Relaxed point defects in LaOs4B4 (P42/n)

Each is one defect in a periodic cell, named by the atoms that it adds and removes. Nearby atoms may have rearranged, and its site needn't be the most stable one. Unless it was free, the lattice is the bulk crystal's, which may come from another functional.

One interstitial H atom (B16HLa4Os16), relaxed in r2SCAN with the lattice free:
37
Lattice="0 0.0107 -7.9949 -7.6217 -0.028 19.9873 0.0011 7.6416 19.9771" pbc="T T T"
B -0.238 0.676 -4.581
Os -1.082 0.851 -2.588
B -0.247 0.672 -0.587
B -3.13 0.263 1.41
Os -1.063 0.827 1.42
Os -2.995 1.118 3.406
Os -0.781 2.738 3.4
B -3.158 0.277 5.395
B -0.579 3.403 5.428
Os -2.989 1.105 7.406
Os -0.788 2.733 7.426
Os -2.708 3.025 9.397
B -0.635 3.592 9.407
B -3.537 3.185 11.404
H -0.779 5.266 12.789
La -5.69 1.948 12.954
Os -2.704 3.016 13.406
La -1.913 5.739 14.947
B -3.555 3.173 15.393
B -4.041 4.484 16.528
La -5.685 1.899 16.943
Os -4.897 4.634 18.533
La -1.92 5.767 18.803
B -3.995 4.501 20.525
B -6.955 4.074 22.523
Os -4.898 4.643 22.519
Os -6.848 4.936 24.541
Os -4.629 6.541 24.52
B -6.928 4.014 26.547
B -4.451 7.424 26.517
Os -6.804 4.928 28.519
Os -4.586 6.542 28.512
Os -6.502 6.849 30.502
B -4.444 7.409 30.507
B -7.246 7.076 32.506
Os -6.506 6.846 34.521
B -7.386 6.975 36.513
